Relaxed crystal structures

BaCu5AgP2 (P4/mmm), relaxed in r2SCAN+rVV10:
{"group": "P4/mmm", "cell": {"a": 4.118, "c": 8.76}, "sites": [["Ba", "1a", 0, 0, 0], ["Cu", "1d", 0.5, 0.5, 0.5], ["Cu", "4i", 0, 0.5, 0.3182], ["Ag", "1b", 0, 0, 0.5], ["P", "2h", 0.5, 0.5, 0.2092]]}

KSrCu2P2 (P-3m1), relaxed in r2SCAN+rVV10:
{"group": "P-3m1", "cell": {"a": 3.962, "c": 9.425}, "sites": [["Sr", "1a", 0, 0, 0], ["K", "1b", 0, 0, 0.5], ["Cu", "2d", "1/3", "2/3", 0.2384], ["P", "2d", "2/3", "1/3", 0.2316]]}

K2Cu2PTe (Pmmn), relaxed in r2SCAN+rVV10:
{"group": "Pmmn", "origin": 2, "cell": {"a": 4.102, "b": 10.239, "c": 7.182}, "sites": [["K", "4e", 0.25, 0.9988, 0.2351], ["Cu", "2a", 0.25, 0.25, 0.6202], ["Cu", "2b", 0.25, 0.75, 0.9422], ["P", "2a", 0.25, 0.25, 0.9263], ["Te", "2b", 0.25, 0.75, 0.5827]]}

NaCuP (P63/mmc), relaxed in r2SCAN+rVV10:
{"group": "P6_3/mmc", "cell": {"a": 3.835, "c": 8.6}, "sites": [["Na", "2a", 0, 0, 0], ["Cu", "2c", "1/3", "2/3", 0.25], ["P", "2d", "1/3", "2/3", 0.75]]}

KCu4P2 (R-3m), relaxed in PBE:
{"group": "R-3m", "cell": {"a": 3.996, "c": 25.845}, "sites": [["K", "3a", 0, 0, 0], ["Cu", "6c", 0, 0, 0.145], ["Cu", "6c", 0, 0, 0.4379], ["P", "6c", 0, 0, 0.2378]]}

KCu4P2 (R-3m), relaxed in r2SCAN+rVV10:
{"group": "R-3m", "cell": {"a": 3.941, "c": 25.363}, "sites": [["K", "3a", 0, 0, 0], ["Cu", "6c", 0, 0, 0.1444], ["Cu", "6c", 0, 0, 0.4377], ["P", "6c", 0, 0, 0.2383]]}

K2Cu5P3 (R3m), relaxed in r2SCAN+rVV10:
{"group": "R3m", "cell": {"a": 3.917, "c": 40.842}, "sites": [["K", "3a", 0, 0, 0], ["K", "3a", 0, 0, 0.8776], ["Cu", "3a", 0, 0, 0.3995], ["Cu", "3a", 0, 0, 0.0918], ["Cu", "3a", 0, 0, 0.7859], ["Cu", "3a", 0, 0, 0.4781], ["Cu", "3a", 0, 0, 0.2721], ["P", "3a", 0, 0, 0.7274], ["P", "3a", 0, 0, 0.1503], ["P", "3a", 0, 0, 0.6054]]}

LiCu2P2 (I4/mmm), relaxed in PBE:
{"group": "I4/mmm", "cell": {"a": 3.899, "c": 9.532}, "sites": [["Li", "2a", 0, 0, 0], ["Cu", "4d", 0, 0.5, 0.25], ["P", "4e", 0, 0, 0.3868]]}

KNaCu5P3 (R3m), relaxed in r2SCAN+rVV10:
{"group": "R3m", "cell": {"a": 3.9, "c": 38.68}, "sites": [["K", "3a", 0, 0, 0], ["Na", "3a", 0, 0, 0.8815], ["Cu", "3a", 0, 0, 0.4032], ["Cu", "3a", 0, 0, 0.0972], ["Cu", "3a", 0, 0, 0.793], ["Cu", "3a", 0, 0, 0.4879], ["Cu", "3a", 0, 0, 0.2682], ["P", "3a", 0, 0, 0.7309], ["P", "3a", 0, 0, 0.1591], ["P", "3a", 0, 0, 0.602]]}
